Relaxed structures from a DFT study of interstitial O near the interface of Si4O5N2 on Si(001)

They can include metastable forms and reference structures, such as a clean host or a free molecule. Learned potentials proposed many of the starting structures, and made any amorphous part.

A periodic cell (H6N22O55Si154), relaxed in HSE06:
237
Lattice="11.5491 0 0 0 11.5491 0 -0.5436 -0.5228 28.8671" pbc="T T T"
O 10.902 7.28 0.141
Si 9.224 4.057 0.308
O 0.431 11.224 0.328
O 3.329 11.276 0.363
O 5.162 6.04 0.58
Si 4.586 7.551 0.649
Si 10.343 11.237 0.569
Si 4.972 11.253 0.645
Si 2.178 3.575 0.666
O 9.339 2.54 0.805
Si 5.168 3.297 0.787
Si 9.459 7.4 0.981
Si 2.29 7.571 1.039
Si 1.872 11.297 1.15
O 5.573 8.067 1.835
Si 9.589 1.46 2.006
Si 5.464 5.234 2.016
Si 9.576 9.463 2.007
Si 5.499 1.472 2.122
Si 1.823 5.514 2.057
Si 1.849 1.799 2.222
Si 9.392 5.463 2.177
Si 5.565 9.649 2.303
Si 1.851 9.386 2.426
Si 7.569 1.615 3.341
Si 7.406 5.541 3.389
Si 11.407 5.51 3.414
Si 7.635 9.595 3.422
Si 11.409 1.793 3.484
Si 3.674 5.549 3.523
Si 3.711 1.706 3.622
Si 11.367 9.395 3.551
Si 3.728 9.535 3.765
Si 7.514 3.597 4.739
Si 7.516 7.541 4.706
Si 11.367 7.435 4.828
Si 11.387 11.382 4.83
Si 3.717 3.661 4.917
Si 11.395 3.672 4.877
Si 3.722 7.486 4.899
Si 7.568 11.401 4.884
Si 3.658 11.429 5.056
Si 9.418 7.488 6.147
Si 5.66 3.636 6.221
Si 1.766 3.663 6.245
Si 9.427 3.666 6.172
Si 1.751 7.491 6.198
Si 5.664 7.509 6.2
Si 9.488 11.402 6.219
Si 1.694 11.393 6.277
Si 5.649 11.375 6.263
Si 1.726 9.432 7.548
Si 9.455 9.436 7.523
Si 5.638 1.735 7.606
Si 1.737 1.754 7.616
Si 9.466 1.761 7.581
Si 1.764 5.597 7.596
Si 5.662 5.586 7.566
Si 9.431 5.592 7.553
Si 5.623 9.431 7.576
Si 3.69 1.728 8.928
Si 3.714 5.605 8.931
Si 11.367 5.605 8.933
Si 3.657 9.454 8.889
Si 7.549 9.46 8.921
Si 11.37 9.456 8.91
Si 7.549 1.733 8.952
Si 11.378 1.755 8.963
Si 7.546 5.601 8.96
Si -0.164 -0.185 10.313
Si 7.535 -0.185 10.326
Si -0.163 3.672 10.298
Si 3.696 3.65 10.268
Si 7.533 3.656 10.283
Si -0.163 7.562 10.278
Si 3.669 7.565 10.272
Si 7.542 7.556 10.29
Si 3.669 11.354 10.286
Si 1.781 3.641 11.638
Si 9.449 3.626 11.619
Si 5.609 3.663 11.631
Si 5.593 7.643 11.617
Si 9.474 7.592 11.633
Si 1.772 -0.189 11.688
Si 5.574 -0.18 11.664
Si 9.468 -0.172 11.684
Si 1.753 7.54 11.663
Si 9.492 5.598 12.838
Si 5.545 5.675 12.843
Si 5.572 1.741 13.017
Si 1.762 5.57 12.964
Si 1.753 1.741 13.057
Si 9.452 1.746 13.054
Si 1.809 9.448 13.083
Si 5.624 9.509 13.114
Si 9.457 9.482 13.078
Si 7.524 5.764 14.03
Si -0.206 5.429 14.247
Si 3.703 5.66 14.302
Si -0.177 1.705 14.437
Si 7.489 1.714 14.378
Si 3.68 1.803 14.431
Si -0.147 9.415 14.403
Si 3.719 9.45 14.526
Si 7.563 9.62 14.516
Si 7.336 3.853 15.275
Si -0.12 7.355 15.525
Si 7.537 7.535 15.575
Si 3.614 3.8 15.738
Si -0.182 -0.233 15.806
Si 3.736 -0.105 15.811
Si -0.262 3.611 15.831
Si 3.744 7.46 15.859
Si 7.623 -0.015 16.058
Si 9.066 3.858 16.744
Si 5.626 4.445 16.779
Si 9.488 7.07 16.766
Si 5.789 6.794 16.935
Si 1.697 6.87 16.915
Si 1.749 0.196 17.014
H 1.735 1.696 16.998
Si 1.705 4.369 17.053
Si 5.575 -0.032 17.31
N 9.287 5.422 17.415
Si 9.685 -0.029 17.476
O 8.292 2.753 17.76
O 1.402 7.835 18.216
O 5.353 10.126 18.207
O 6.036 3.956 18.325
N 5.641 1.355 18.421
N 9.759 7.634 18.398
O 9.486 10.233 18.44
O 10.234 1.121 18.543
O 1.972 3.719 18.543
O 6.291 6.982 18.49
Si 6.893 2.606 18.592
Si 9.688 6.015 18.948
Si 1.84 -0.037 19.349
Si 9.389 8.942 19.404
O 11.117 5.457 19.465
N 3.553 -0.088 19.607
O 3.421 8.682 19.57
Si 4.424 9.958 19.552
Si 1.815 8.381 19.673
Si 4.531 1.336 19.782
N 1.038 1.499 19.945
Si 7.134 7.086 19.874
Si 10.863 1.323 20.046
Si 1.912 3.053 20.023
N 7.799 8.689 19.995
N 1.187 9.997 20.024
O 7.393 2.341 20.096
N 8.475 5.949 20.126
N 3.474 2.538 20.56
O 1.355 7.116 20.666
O 10.381 9.028 20.737
O 7.554 -0.271 20.788
Si 0.435 5.724 20.813
O 5.417 9.731 20.804
O 10.614 -0.012 20.907
O 10.143 2.484 20.926
H 6.133 6.871 20.92
O 1.312 4.313 20.963
Si 7.02 9.773 21.048
Si 7.036 1.209 21.22
Si -0.091 10.19 21.16
N 5.358 1.177 21.327
Si 9.005 5.677 21.734
N 10.739 5.921 22.022
H 2.896 0.541 22.078
Si 3.875 1.63 22.061
O 8.636 4.18 22.216
Si 9.235 2.686 22.279
O 7.965 1.683 22.451
O 8.077 6.723 22.557
O 7.335 9.312 22.579
O 0.569 10.362 22.642
O 5.633 7.51 23.349
Si 7.224 7.869 23.303
O 3.959 2.063 23.631
O 10.109 2.459 23.606
H 1.261 4.817 23.691
Si 10.947 6.226 23.709
O 10.781 7.801 24.09
Si 1.017 10.911 24.127
O 2.517 -0.034 24.347
H 7.075 4.424 24.328
N 0.861 5.54 24.273
O 3.235 8.179 24.322
O 9.631 5.591 24.437
O 0.043 0.566 24.552
Si 4.708 7.591 24.673
Si 3.584 1.067 24.901
N 7.819 7.816 24.905
Si 10.517 1.687 24.96
N 7.09 5.022 25.141
N 0.883 9.529 25.119
O 4.584 6.1 25.334
Si 8.368 6.154 25.289
O 4.908 0.302 25.433
Si 10.914 8.804 25.364
Si 2.209 8.562 25.538
O 9.793 9.953 25.49
O 9.296 0.96 25.74
N 5.379 8.683 25.824
O -0.406 2.805 25.934
Si 1.356 5.616 25.922
Si 7.06 8.897 26.037
O 3.018 1.986 26.104
Si 5.71 5.217 26.13
N 7.29 10.621 26.058
O 1.845 7.127 26.197
Si 8.927 11.046 26.334
O 2.442 4.499 26.357
Si 5.934 -0.022 26.667
N 5.045 3.748 26.746
O 10.919 7.965 26.739
O 2.965 9.432 26.655
N 0.014 5.325 26.948
N 8.864 6.249 26.903
Si 3.371 3.328 26.977
Si 4.456 9.153 27.18
O 6.468 1.385 27.279
Si -0.387 3.691 27.278
O 6.27 6.128 27.362
Si 10.458 6.555 27.398
O 7.45 8.439 27.553
Si 6.031 2.845 27.868
Si 7.615 6.848 27.913
N 5.108 10.585 27.895
O 9.226 10.958 27.931
O 9.771 3.78 28.039
O 4.362 7.95 28.242
O 0.595 2.926 28.297
O 7.313 3.705 28.328
H 1.204 7.285 28.56
N 3.149 2.999 28.693

A periodic cell (H6N22O55Si154, charge +1, net moment 1 μB), relaxed in HSE06:
237
Lattice="11.5491 0 0 0 11.5491 0 -0.5436 -0.5228 28.8671" pbc="T T T"
O 10.901 7.278 0.14
Si 9.224 4.053 0.3
O 0.431 11.225 0.345
O 3.33 11.28 0.385
O 5.165 6.037 0.588
Si 4.592 7.55 0.65
Si 10.34 11.238 0.568
Si 4.976 11.258 0.641
Si 2.175 3.573 0.663
O 9.335 2.539 0.811
Si 5.164 3.293 0.779
Si 9.456 7.399 0.974
Si 2.294 7.567 1.037
Si 1.87 11.299 1.158
O 5.576 8.07 1.839
Si 9.587 1.46 2.007
Si 5.468 5.229 2.019
Si 9.572 9.46 2.008
Si 5.504 1.476 2.13
Si 1.824 5.513 2.066
Si 1.845 1.805 2.237
Si 9.395 5.462 2.17
Si 5.567 9.648 2.313
Si 1.848 9.375 2.434
Si 7.572 1.613 3.347
Si 7.413 5.536 3.388
Si 11.406 5.509 3.413
Si 7.637 9.595 3.428
Si 11.406 1.793 3.489
Si 3.676 5.54 3.525
Si 3.713 1.703 3.623
Si 11.361 9.4 3.551
Si 3.723 9.534 3.77
Si 7.516 3.598 4.742
Si 7.518 7.537 4.706
Si 11.37 7.434 4.829
Si 11.387 11.382 4.838
Si 3.717 3.659 4.927
Si 11.393 3.675 4.883
Si 3.725 7.478 4.904
Si 7.57 11.399 4.891
Si 3.66 11.424 5.066
Si 9.418 7.49 6.146
Si 5.664 3.634 6.223
Si 1.765 3.662 6.248
Si 9.427 3.666 6.176
Si 1.751 7.494 6.199
Si 5.668 7.509 6.2
Si 9.487 11.403 6.226
Si 1.693 11.394 6.283
Si 5.652 11.374 6.269
Si 9.457 9.435 7.525
Si 5.637 1.736 7.61
Si 1.738 1.755 7.621
Si 9.467 1.763 7.585
Si 1.766 5.597 7.597
Si 5.66 5.585 7.566
Si 9.433 5.594 7.552
Si 1.732 9.431 7.553
Si 5.623 9.429 7.579
Si 3.691 1.729 8.931
Si 3.715 5.607 8.931
Si 11.367 5.609 8.932
Si 3.661 9.454 8.893
Si 7.551 9.46 8.922
Si 11.37 9.458 8.91
Si 7.55 1.733 8.954
Si 11.377 1.756 8.965
Si 7.548 5.605 8.957
Si -0.16 -0.185 10.312
Si 7.536 -0.184 10.324
Si -0.16 3.675 10.295
Si 3.694 3.653 10.267
Si 7.532 3.659 10.279
Si -0.159 7.562 10.276
Si 3.67 7.564 10.273
Si 7.541 7.556 10.287
Si 3.67 11.355 10.288
Si 1.781 3.644 11.638
Si 9.45 3.628 11.614
Si 5.61 3.667 11.63
Si 5.595 7.644 11.617
Si 9.475 7.594 11.63
Si 1.772 -0.188 11.689
Si 5.576 -0.178 11.664
Si 9.469 -0.171 11.68
Si 1.755 7.543 11.664
Si 9.494 5.6 12.833
Si 5.543 5.676 12.841
Si 5.573 1.745 13.014
Si 9.454 1.747 13.048
Si 1.763 5.573 12.961
Si 1.755 1.742 13.055
Si 1.811 9.449 13.083
Si 5.625 9.511 13.113
Si 9.458 9.483 13.074
Si 7.525 5.767 14.028
Si -0.206 5.43 14.247
Si 3.702 5.662 14.303
Si -0.176 1.706 14.436
Si 7.492 1.715 14.376
Si 3.681 1.805 14.431
Si -0.147 9.416 14.403
Si 3.72 9.453 14.526
Si 7.565 9.623 14.515
Si 7.336 3.854 15.27
Si -0.119 7.355 15.523
Si 7.537 7.538 15.57
Si 3.615 3.801 15.736
Si -0.18 -0.232 15.805
Si 3.736 -0.103 15.811
Si -0.26 3.612 15.827
Si 3.745 7.463 15.858
Si 7.625 -0.013 16.056
Si 9.066 3.857 16.745
Si 5.628 4.447 16.778
Si 9.488 7.068 16.767
Si 5.79 6.797 16.936
Si 1.697 6.872 16.916
Si 1.75 0.197 17.015
H 1.732 1.697 16.988
Si 1.708 4.37 17.056
Si 5.574 -0.03 17.312
N 9.287 5.422 17.412
Si 9.688 -0.028 17.479
O 8.291 2.752 17.754
O 1.4 7.84 18.211
O 5.353 10.126 18.201
O 6.039 3.957 18.319
N 5.641 1.356 18.418
N 9.757 7.634 18.395
O 9.485 10.231 18.434
O 10.234 1.122 18.543
O 1.973 3.715 18.54
O 6.294 6.983 18.486
Si 6.894 2.605 18.593
Si 9.687 6.015 18.948
Si 1.841 -0.037 19.352
Si 9.388 8.942 19.404
O 11.117 5.457 19.46
Si 4.424 9.958 19.549
N 3.554 -0.087 19.601
O 3.421 8.681 19.561
Si 1.815 8.382 19.671
Si 4.531 1.337 19.783
N 1.038 1.499 19.943
Si 7.133 7.088 19.875
Si 10.863 1.323 20.049
Si 1.912 3.053 20.024
N 7.799 8.69 19.993
N 1.188 9.998 20.022
O 7.396 2.341 20.094
N 8.473 5.949 20.125
N 3.474 2.538 20.559
O 1.354 7.116 20.661
O 10.383 9.026 20.732
O 7.555 -0.271 20.785
Si 0.435 5.725 20.81
O 5.417 9.731 20.799
O 10.614 -0.014 20.906
O 10.143 2.484 20.927
H 6.129 6.872 20.918
O 1.311 4.313 20.959
Si 7.02 9.775 21.047
Si 7.037 1.209 21.22
Si -0.091 10.188 21.16
N 5.359 1.178 21.325
Si 9.003 5.677 21.733
N 10.739 5.921 22.02
H 2.897 0.54 22.077
Si 3.875 1.629 22.062
O 8.635 4.181 22.215
Si 9.234 2.687 22.28
O 7.965 1.683 22.45
O 8.076 6.723 22.556
O 7.334 9.312 22.578
O 0.57 10.355 22.641
Si 7.223 7.87 23.302
O 5.631 7.51 23.35
O 3.961 2.061 23.632
O 10.108 2.463 23.608
H 1.269 4.826 23.688
Si 10.947 6.226 23.706
O 10.779 7.802 24.09
Si 1.017 10.907 24.124
O 2.516 -0.038 24.347
H 7.069 4.427 24.327
N 0.86 5.541 24.274
O 3.233 8.181 24.328
O 9.632 5.591 24.437
O 0.04 0.562 24.546
Si 4.707 7.593 24.672
Si 3.583 1.063 24.898
N 7.818 7.816 24.905
Si 10.521 1.686 24.956
N 7.088 5.021 25.142
N 0.882 9.529 25.123
O 4.581 6.103 25.337
Si 8.367 6.154 25.285
O 4.906 0.3 25.436
Si 10.913 8.803 25.363
Si 2.206 8.561 25.542
O 9.791 9.952 25.492
O 9.301 0.963 25.745
N 5.379 8.684 25.825
O -0.39 2.798 25.932
Si 1.353 5.617 25.922
Si 7.062 8.898 26.035
O 3.018 1.982 26.106
Si 5.707 5.219 26.128
N 7.292 10.623 26.061
O 1.843 7.126 26.204
Si 8.929 11.048 26.332
O 2.436 4.498 26.363
Si 5.936 -0.02 26.664
N 5.042 3.749 26.747
O 10.917 7.965 26.74
O 2.961 9.429 26.666
N 8.861 6.247 26.903
Si 3.369 3.325 26.969
N 0.011 5.323 26.95
Si 4.456 9.153 27.179
O 6.47 1.385 27.282
Si -0.391 3.689 27.27
O 6.265 6.126 27.367
Si 10.455 6.554 27.395
O 7.448 8.44 27.555
Si 6.029 2.845 27.861
Si 7.612 6.849 27.908
N 5.106 10.588 27.898
O 9.23 10.959 27.932
O 9.757 3.762 28.018
O 0.58 2.93 28.31
O 7.302 3.708 28.343
O 4.367 7.957 28.251
H 1.201 7.284 28.562
N 3.144 2.995 28.694

A periodic cell (H12N44O109Si308), relaxed in HSE06:
473
Lattice="11.5491 11.5491 0 -11.5491 11.5491 0 -0.5436 -0.5228 28.8671" pbc="T T T"
O -0.641 18.857 0.135
O -0.647 7.254 0.168
O 0.414 11.23 0.34
O -11.15 11.347 0.325
Si -2.326 15.639 0.326
O -8.236 11.308 0.359
O 3.311 11.284 0.36
Si 10.306 11.416 0.516
Si -2.253 3.801 0.562
O 5.166 6.033 0.599
Si -1.223 11.24 0.584
Si 4.954 11.242 0.638
Si -6.594 11.257 0.647
O 5.141 17.585 0.601
Si 2.207 3.561 0.666
Si -6.975 7.549 0.666
Si 4.581 7.539 0.667
Si 2.16 15.127 0.674
Si -6.346 14.844 0.809
Si 5.138 14.839 0.816
O -2.207 14.132 0.852
Si -2.09 7.368 1.011
Si 2.283 7.572 1.047
Si -2.081 19.033 0.972
Si 2.277 19.13 1.04
Si -9.699 11.344 1.141
Si 1.858 11.303 1.156
O -5.983 8.073 1.845
Si 9.569 13.32 1.822
O 5.56 8.067 1.855
Si 1.807 5.512 2.05
Si -1.987 9.453 2.014
Si 9.563 9.585 1.972
Si -1.969 13.02 2.024
Si -6.078 16.784 2.039
Si 5.454 16.782 2.037
Si -6.049 13.016 2.136
Si 5.478 13.014 2.128
Si 1.805 17.074 2.058
Si -2.163 5.451 2.237
Si -9.698 13.372 2.243
Si 1.835 13.354 2.231
Si -2.169 17.088 2.172
Si -6.002 9.657 2.305
Si 5.548 9.655 2.304
Si 1.84 9.392 2.43
Si 1.821 20.965 2.398
Si 7.581 13.255 3.261
Si -0.186 1.845 3.419
Si -0.141 5.532 3.442
Si -4.16 5.569 3.416
Si -3.93 9.61 3.424
Si 7.628 9.631 3.401
Si -3.985 13.174 3.356
Si -4.142 17.119 3.402
Si -0.158 17.084 3.414
Si 3.661 5.55 3.521
Si -0.148 13.351 3.497
Si 3.656 17.106 3.528
Si -0.207 20.986 3.527
Si -0.191 9.409 3.556
Si -7.837 13.267 3.636
Si 3.695 13.258 3.631
Si 3.715 9.546 3.77
Si -7.852 9.553 3.751
Si -4.05 7.569 4.719
Si 7.511 7.576 4.704
Si -4.037 15.166 4.742
Si 7.497 15.174 4.742
Si -0.183 7.458 4.843
Si -0.168 11.392 4.839
Si 11.366 11.433 4.789
Si 7.584 11.469 4.821
Si -0.198 19.02 4.812
Si -0.164 3.681 4.873
Si 3.713 7.493 4.896
Si -3.988 11.411 4.893
Si -7.839 15.222 4.926
Si -0.167 15.241 4.875
Si 3.702 15.219 4.921
Si 3.703 19.053 4.891
Si -7.901 11.437 5.058
Si 3.647 11.438 5.063
Si -2.138 19.061 6.142
Si -2.133 3.681 6.169
Si 1.756 3.666 6.245
Si -5.906 7.532 6.2
Si -2.14 7.505 6.151
Si 1.749 7.507 6.206
Si 5.657 7.531 6.193
Si -2.068 11.412 6.225
Si 5.663 11.412 6.228
Si 9.478 11.431 6.194
Si -5.893 15.204 6.222
Si -2.129 15.229 6.176
Si 1.752 15.226 6.245
Si 5.645 15.199 6.223
Si 1.733 19.064 6.189
Si -9.878 11.422 6.255
Si -5.911 11.386 6.266
Si 1.687 11.402 6.286
Si -2.101 9.448 7.53
Si 9.446 9.464 7.508
Si -2.125 17.161 7.548
Si 1.709 21.008 7.534
Si 1.729 1.764 7.618
Si -2.127 5.606 7.552
Si 1.754 5.606 7.593
Si -5.939 9.447 7.582
Si 1.723 9.445 7.557
Si 5.626 9.463 7.553
Si -5.919 13.3 7.604
Si -2.091 13.323 7.584
Si 1.726 13.317 7.618
Si 5.629 13.299 7.602
Si 9.456 13.325 7.576
Si -5.892 17.155 7.563
Si 1.752 17.166 7.588
Si 5.649 17.153 7.562
Si -0.19 5.617 8.932
Si 3.707 5.616 8.925
Si -7.909 9.473 8.883
Si -4.008 9.471 8.924
Si -0.184 9.466 8.914
Si 3.663 9.476 8.881
Si 7.544 9.477 8.911
Si -7.866 13.289 8.927
Si 3.682 13.289 8.925
Si 7.54 13.295 8.948
Si -0.19 17.169 8.93
Si 3.702 17.168 8.925
Si -0.19 21.024 8.901
Si -0.182 1.767 8.96
Si -4.014 5.614 8.955
Si -4.01 13.293 8.952
Si -0.18 13.315 8.965
Si -4.008 17.165 8.956
Si -4.024 3.668 10.278
Si -0.17 3.683 10.296
Si -7.891 7.58 10.265
Si -4.016 7.565 10.289
Si -0.169 7.571 10.28
Si 3.667 7.581 10.262
Si 7.535 7.572 10.282
Si -11.722 11.377 10.311
Si -7.888 11.367 10.286
Si -4.022 11.375 10.327
Si -0.171 11.374 10.315
Si 3.664 11.367 10.286
Si 7.528 11.377 10.322
Si -7.859 15.212 10.266
Si -4.022 15.218 10.28
Si -0.17 15.235 10.296
Si 3.687 15.212 10.264
Si -0.172 19.128 10.271
Si -2.108 3.636 11.615
Si 1.775 3.65 11.636
Si -2.083 7.598 11.631
Si -5.966 7.652 11.612
Si 5.589 7.652 11.611
Si -5.945 15.223 11.629
Si -2.106 15.185 11.616
Si 1.774 15.199 11.635
Si 5.601 15.223 11.627
Si -2.083 19.151 11.626
Si 1.751 7.551 11.657
Si -9.785 11.37 11.685
Si -5.982 11.378 11.664
Si -2.089 11.385 11.685
Si 1.767 11.368 11.687
Si 5.569 11.381 11.662
Si 9.46 11.386 11.681
Si 1.744 19.099 11.656
Si -2.063 5.606 12.837
Si -6.01 5.685 12.84
Si 5.543 5.685 12.841
Si -2.062 17.157 12.834
Si 1.76 5.58 12.96
Si -5.982 13.299 13.016
Si 5.567 13.301 13.015
Si 1.757 17.128 12.96
Si -2.103 1.755 13.051
Si -9.747 9.455 13.078
Si -5.931 9.516 13.113
Si -2.099 9.487 13.077
Si 1.803 9.454 13.081
Si 5.618 9.517 13.111
Si 9.45 9.488 13.074
Si -9.801 13.298 13.056
Si -2.102 13.304 13.054
Si 1.748 13.297 13.056
Si -4.031 5.77 14.027
Si -4.028 17.319 14.027
Si -0.21 5.436 14.244
Si -0.211 16.984 14.243
Si 3.7 5.667 14.299
Si 3.697 17.216 14.299
Si -0.182 1.708 14.434
Si -0.152 9.417 14.4
Si -4.065 13.27 14.377
Si -0.181 13.256 14.436
Si 7.484 13.272 14.375
Si -7.874 13.357 14.43
Si 3.674 13.358 14.429
Si -0.151 20.965 14.396
Si -7.837 9.454 14.522
Si 3.714 9.455 14.523
Si -3.992 9.623 14.515
Si 7.557 9.623 14.512
Si -4.22 3.861 15.274
Si -4.22 15.408 15.273
Si -0.124 7.359 15.525
Si -0.122 18.907 15.523
Si -4.016 7.538 15.574
Si -4.015 19.088 15.573
Si 3.606 3.806 15.736
Si 3.604 15.356 15.736
Si -0.268 3.614 15.826
Si -11.735 11.315 15.8
Si -0.188 11.316 15.807
Si -7.817 11.447 15.809
Si 3.73 11.449 15.809
Si -0.268 15.163 15.826
Si -7.808 7.464 15.859
Si 3.741 7.465 15.86
Si -3.931 11.537 16.057
Si 7.618 11.538 16.053
Si -2.487 3.861 16.742
Si -2.487 15.409 16.74
Si -2.065 7.074 16.766
Si -5.93 15.994 16.779
Si 5.617 15.995 16.779
Si -2.064 18.623 16.764
Si -5.763 6.795 16.936
Si 5.786 6.794 16.933
Si 1.693 6.873 16.914
Si 1.694 18.421 16.913
Si -9.805 11.744 17.01
Si 1.744 11.743 17.014
H -9.824 13.244 16.995
H 1.726 13.242 17.002
Si 1.698 4.372 17.052
Si 1.698 15.919 17.053
Si -5.978 11.515 17.309
Si 5.57 11.517 17.306
N -2.263 5.425 17.414
N -2.263 16.974 17.411
Si -1.873 11.517 17.476
Si 9.678 11.515 17.465
O -3.261 2.755 17.758
O -3.259 14.303 17.757
O 1.392 7.832 18.219
O -6.196 10.124 18.21
O 5.349 10.123 18.201
O 1.395 19.386 18.215
O -5.514 15.502 18.324
O 6.03 15.502 18.324
N -1.797 7.637 18.4
O -2.079 10.233 18.445
O 9.475 10.232 18.436
N -5.912 12.902 18.419
N 5.638 12.9 18.421
N -1.791 19.184 18.398
O -1.313 1.117 18.526
O 1.972 3.719 18.54
O -5.258 6.981 18.491
O 6.293 6.978 18.487
O -1.318 12.664 18.545
O 1.972 15.262 18.541
Si -4.657 14.15 18.591
Si 6.889 14.152 18.591
Si -1.862 6.016 18.947
Si -1.86 17.562 18.944
Si -9.71 11.509 19.345
Si -2.168 8.941 19.41
Si 1.837 11.506 19.351
Si -2.164 20.492 19.403
O -0.433 5.46 19.467
Si 4.42 9.953 19.545
O -0.431 17.003 19.46
O -8.133 8.679 19.567
O 3.416 8.677 19.562
Si -7.127 9.955 19.553
N -7.997 11.458 19.606
N 3.552 11.457 19.605
Si 1.811 8.376 19.675
Si 1.811 19.928 19.672
Si -7.021 12.882 19.783
Si 4.53 12.879 19.785
N 1.038 1.498 19.936
Si -4.417 7.079 19.877
N 1.036 13.043 19.945
Si -4.413 18.627 19.871
Si -0.686 1.323 20.028
Si 1.912 3.051 20.02
N -3.754 8.681 20.009
N 7.797 8.682 19.996
N -10.364 9.997 20.026
N 1.186 9.993 20.033
Si -0.688 12.866 20.047
Si 1.911 14.596 20.021
N -3.074 5.944 20.127
O -4.153 13.871 20.092
O 7.392 13.88 20.094
N -3.072 17.49 20.124
N -8.077 14.084 20.562
N 3.471 14.078 20.564
O 1.352 7.112 20.671
O -1.172 9.025 20.74
O 1.352 18.662 20.665
O -1.173 20.582 20.736
Si 0.435 5.719 20.817
O -6.139 9.722 20.81
O 5.41 9.723 20.798
O -3.998 11.261 20.814
O 7.55 11.266 20.798
Si 0.435 17.268 20.81
O -1.408 2.49 20.899
H -5.418 6.857 20.923
H 6.133 6.861 20.917
O -0.933 11.532 20.913
O 10.61 11.542 20.897
O -1.407 14.026 20.928
O 1.312 4.308 20.961
O 1.313 15.858 20.96
Si -4.537 9.757 21.068
Si 7.013 9.761 21.05
Si -0.094 10.184 21.169
Si -4.516 12.748 21.224
Si 7.037 12.75 21.222
Si -0.096 21.745 21.159
N -6.194 12.723 21.327
N 5.359 12.723 21.331
Si -2.543 5.668 21.733
Si -2.543 17.214 21.731
N -0.809 5.903 22.031
N -0.808 17.455 22.022
H -8.658 12.089 22.079
H 2.9 12.069 22.079
Si -7.676 13.174 22.064
Si 3.871 13.166 22.064
O -2.916 4.171 22.209
O -2.91 15.718 22.219
Si -2.305 2.682 22.26
Si -2.314 14.224 22.282
O 7.98 13.223 22.444
O -3.589 13.227 22.453
O -3.467 6.708 22.563
O -4.233 9.285 22.599
O 7.315 9.289 22.58
O -10.992 10.376 22.644
O -3.479 18.253 22.553
O 0.556 10.346 22.657
O 5.616 7.479 23.348
Si -4.324 7.839 23.324
Si 7.207 7.842 23.298
O -5.911 7.46 23.377
O -1.401 2.462 23.571
O -7.586 13.601 23.635
O 3.943 13.599 23.635
O -1.441 13.985 23.608
H 1.215 4.742 23.736
Si -0.611 6.192 23.722
H 1.288 16.367 23.685
Si -0.596 17.754 23.709
O -0.772 7.769 24.101
Si -10.533 10.91 24.132
Si 1.002 10.885 24.147
O -0.761 19.333 24.077
H -4.488 4.404 24.343
N 0.833 5.483 24.307
O -8.303 8.141 24.337
O 3.209 8.122 24.336
O -9.031 11.509 24.35
H -4.468 15.948 24.339
N 0.866 17.066 24.28
O -1.927 5.559 24.448
O 2.498 11.502 24.362
O -1.914 17.126 24.439
O 0.047 0.565 24.579
O 0.028 12.089 24.579
Si -6.834 7.55 24.701
Si 4.693 7.553 24.675
Si -1.057 1.678 24.936
N -3.725 7.778 24.929
Si -7.959 12.604 24.907
Si 3.569 12.603 24.907
N -3.742 19.34 24.899
Si -1.048 13.216 24.969
N 0.87 9.496 25.134
N -4.452 16.547 25.15
N 0.887 21.065 25.11
N -4.455 4.98 25.171
Si -3.181 6.114 25.315
O 4.585 6.065 25.342
Si -3.18 17.686 25.291
Si -0.634 20.341 25.346
O -6.949 6.064 25.381
Si -0.648 8.768 25.379
O -6.635 11.833 25.434
O 4.892 11.83 25.427
Si -9.338 8.546 25.538
O -1.763 9.922 25.515
O 9.785 9.937 25.451
Si 2.184 8.509 25.551
O 9.227 12.488 25.624
O -2.273 12.484 25.738
N -6.166 8.651 25.844
N 5.359 8.652 25.82
O -0.438 14.341 25.946
Si 1.368 17.148 25.929
O -0.505 2.775 25.973
Si 1.321 5.558 25.959
Si 7.041 8.871 26.021
N 7.264 10.592 26.024
Si -4.486 8.861 26.059
N -4.263 10.587 26.077
O -8.519 13.518 26.118
O 3.025 13.529 26.117
Si -5.831 16.743 26.141
Si -5.826 5.171 26.172
O 1.796 7.08 26.212
O 1.845 18.663 26.203
Si -2.63 11.024 26.346
Si 8.898 11.037 26.261
O 2.439 4.474 26.383
O 2.466 16.04 26.369
O -0.655 7.912 26.745
O -8.584 9.419 26.656
O 2.944 9.374 26.671
Si -5.616 11.507 26.674
Si 5.912 11.487 26.658
O -0.63 19.509 26.723
N -6.495 15.275 26.756
N 5.081 15.251 26.802
N -2.688 6.175 26.937
N -2.68 17.794 26.904
N -0.018 5.251 27.004
Si -8.168 14.857 26.997
Si 3.386 14.862 27.001
N 0.02 16.866 26.951
Si -7.097 9.136 27.19
Si 4.442 9.114 27.183
Si -0.407 3.609 27.347
O -5.077 12.911 27.288
O 6.453 12.871 27.305
Si -0.392 15.235 27.285
O -5.261 6.047 27.426
Si -1.1 6.508 27.43
O -5.271 17.664 27.367
Si -1.085 18.103 27.396
O 7.441 8.436 27.539
O -4.094 8.388 27.57
Si -3.926 6.801 27.949
N -6.449 10.571 27.902
N 5.087 10.552 27.888
O -2.337 10.959 27.944
O 9.222 11.02 27.854
Si 6.043 14.318 27.94
Si -5.502 14.377 27.875
Si -3.93 18.399 27.911
O -1.764 15.352 28.071
O 0.697 2.856 28.241
O -7.192 7.93 28.247
O 4.369 7.917 28.249
O -1.709 3.552 28.269
O 0.593 14.46 28.292
O -4.219 15.247 28.312
O -4.159 3.431 28.538
H 1.214 18.83 28.549
H 1.203 7.292 28.565
N -8.361 14.543 28.718
N 3.135 14.549 28.711
